Relaxed structures from a DFT study of these cases:
- bulk polar (Pca21) HfO2; stress-free
- bulk fcc Ag; stress-free
- a shorted capacitor of polar (Pca21) HfO2 (001) between Ag(111) electrodes; 8 cation planes thick, fcc Ag strained to fit the film, abrupt single-domain model

They can include metastable forms, forms that only their symmetry keeps from distorting, and reference structures, such as a clean host or a free molecule. Many lattices were held, and may come from another functional. Learned potentials proposed many of the starting structures, and made any amorphous part.

The film's bulk crystal (HfO2), relaxed in r2SCAN+rVV10 with the lattice free:
{"group": "Pca2_1", "cell": {"a": 5.221, "b": 5.012, "c": 5.035}, "sites": [["Hf", "4a", 0.033, 0.2679, 0.4981], ["O", "4a", 0.1309, 0.0732, 0.1338], ["O", "4a", 0.2357, 0.5411, 0.7481]]}

A periodic stack of film and electrode (50 Ag, 48 Hf and 96 O atoms), relaxed in r2SCAN+rVV10 with its third lattice vector free:
194
Lattice="5.2214 0 0 0 15.0354 0 -0.1381 6.6029 32.295" pbc="T T T"
O 3.311 11.07 0.443
O 0.683 1.71 0.495
O 3.312 6.082 0.535
O 0.697 6.747 0.459
O 3.307 1.084 0.559
O 0.719 11.697 0.585
O 3.979 3.698 1.214
O 1.365 4.104 1.184
O 3.968 8.708 1.181
O 1.363 9.091 1.194
O 3.984 13.695 1.158
O 1.375 14.126 1.176
Hf 0.176 2.686 2.397
Hf 2.797 5.095 2.402
Hf 0.176 7.703 2.385
Hf 2.782 10.111 2.381
Hf 0.189 12.714 2.394
Hf 2.794 15.118 2.392
O 4.544 1.011 3.098
O 1.929 1.758 3.092
O 4.543 6.025 3.092
O 1.92 6.773 3.085
O 4.53 11.039 3.082
O 1.934 11.783 3.1
O 3.844 3.687 3.677
O 1.23 4.093 3.664
O 3.834 8.705 3.653
O 1.225 9.109 3.659
O 3.845 13.712 3.656
O 1.235 14.122 3.663
Hf 2.442 2.74 4.928
Hf 5.055 5.042 4.928
Hf 2.439 7.755 4.92
Hf 5.049 10.06 4.918
Hf 2.446 12.768 4.925
Hf 5.056 15.067 4.925
O 0.684 1.752 5.607
O 3.294 6.033 5.598
O 0.685 6.765 5.603
O 3.296 11.047 5.604
O 0.684 11.778 5.598
O 3.296 16.056 5.603
O 3.991 3.688 6.194
O 1.381 4.1 6.189
O 3.991 8.699 6.182
O 1.38 9.113 6.184
O 3.993 13.711 6.185
O 1.383 14.123 6.188
Hf 0.177 2.728 7.443
Hf 2.788 5.063 7.441
Hf 0.176 7.74 7.437
Hf 2.787 10.074 7.437
Hf 0.177 12.75 7.438
Hf 2.787 15.087 7.44
O 1.936 1.763 8.122
O 4.545 6.029 8.118
O 1.935 6.774 8.119
O 4.546 11.039 8.117
O 1.936 11.785 8.117
O 4.546 16.052 8.119
O 3.846 3.689 8.709
O 1.236 4.105 8.707
O 3.846 8.699 8.702
O 1.235 9.115 8.703
O 3.846 13.711 8.703
O 1.235 14.126 8.703
Hf 2.437 2.738 9.962
Hf 5.048 5.057 9.959
Hf 2.438 7.748 9.957
Hf 5.049 10.068 9.956
Hf 2.438 12.76 9.956
Hf 5.049 15.082 9.956
O 3.28 6.021 10.617
O 0.669 6.787 10.616
O 3.28 11.031 10.614
O 0.668 11.799 10.612
O 3.279 16.043 10.614
O 0.666 16.812 10.616
O 3.983 3.684 11.231
O 1.373 4.115 11.231
O 3.986 8.694 11.227
O 1.374 9.123 11.227
O 3.984 13.708 11.225
O 1.374 14.135 11.226
Hf 0.184 2.727 12.467
Hf 2.796 5.075 12.468
Hf 0.185 7.731 12.465
Hf 2.797 10.08 12.46
Hf 0.183 12.75 12.46
Hf 2.795 15.098 12.463
O 4.593 5.975 13.074
O 1.984 6.834 13.069
O 4.592 10.989 13.071
O 1.981 11.84 13.066
O 4.59 16.004 13.073
O 1.985 16.862 13.06
O 3.872 3.668 13.763
O 1.258 4.137 13.765
O 3.867 8.675 13.759
O 1.263 9.142 13.759
O 3.868 13.692 13.753
O 1.252 14.156 13.755
Hf 5.023 5.04 14.976
Hf 2.41 7.764 14.97
Hf 5.029 10.045 14.956
Hf 2.412 12.778 14.95
Hf 5.017 15.07 14.972
Hf 2.415 17.792 14.956
O 3.163 5.917 15.398
O 0.556 6.887 15.393
O 3.181 10.942 15.412
O 0.57 11.879 15.408
O 3.156 15.946 15.395
O 0.566 16.911 15.391
O 3.891 3.622 16.328
O 1.289 4.144 16.332
O 3.903 8.653 16.317
O 1.285 9.176 16.328
O 3.893 13.638 16.302
O 1.294 14.175 16.3
Hf 2.784 5.19 17.338
Hf 0.168 7.618 17.342
Hf 2.801 10.219 17.33
Hf 0.183 12.63 17.328
Hf 2.784 15.193 17.325
Hf 0.176 17.616 17.338
O 4.663 5.812 17.623
O 2.046 6.992 17.637
O 4.671 15.802 17.574
O 4.653 10.859 17.707
O 2.044 11.999 17.681
O 2.036 16.971 17.701
Ag 1.854 13.498 19.942
Ag 4.482 14.782 19.928
Ag 1.848 4.342 20.045
Ag 4.437 8.861 19.974
Ag 4.438 5.874 20.07
Ag 1.817 7.436 20.056
Ag 1.817 10.287 20.124
Ag 4.413 11.915 20.114
Ag 1.83 16.427 20.092
Ag 4.458 18.035 20.094
Ag 0.974 5.887 22.314
Ag 3.562 7.373 22.308
Ag 0.908 8.871 22.348
Ag 3.595 10.398 22.32
Ag 1.013 11.911 22.286
Ag 3.565 13.434 22.303
Ag 0.966 14.928 22.291
Ag 3.625 16.394 22.266
Ag 0.977 17.906 22.348
Ag 3.563 19.463 22.37
Ag 2.671 5.929 24.636
Ag 0.073 7.399 24.595
Ag 2.699 8.902 24.557
Ag 0.083 10.419 24.585
Ag 2.717 11.946 24.58
Ag 0.125 13.434 24.553
Ag 2.705 14.919 24.578
Ag 0.077 16.435 24.601
Ag 2.727 17.926 24.575
Ag 0.111 19.422 24.601
Ag 1.804 10.419 26.808
Ag 4.503 11.973 26.848
Ag 4.445 14.936 26.845
Ag 1.849 16.433 26.833
Ag 4.422 5.902 26.855
Ag 1.821 7.493 26.875
Ag 4.434 8.885 26.855
Ag 1.877 13.4 26.872
Ag 4.46 17.946 26.893
Ag 1.854 19.421 26.886
Ag 3.559 10.442 28.935
Ag 0.973 6.05 29.01
Ag 1.004 14.836 29.028
Ag 3.579 16.524 29.115
Ag 1.013 17.909 29.142
Ag 3.647 19.353 29.148
Ag 3.535 7.44 29.167
Ag 0.912 8.928 29.182
Ag 1.069 11.993 29.155
Ag 3.653 13.447 29.158
O 0.98 10.535 30.946
O 3.739 15.235 30.947
O 1.134 15.796 30.993
O 0.815 20.329 31.027
O 3.435 20.704 30.955
O 3.598 10.453 31.057
Hf 2.303 9.469 32.212
Hf 4.919 11.522 32.204
Hf 2.325 14.484 32.185
Hf 4.938 16.531 32.199
Hf 2.282 19.485 32.178
Hf 4.891 21.551 32.186
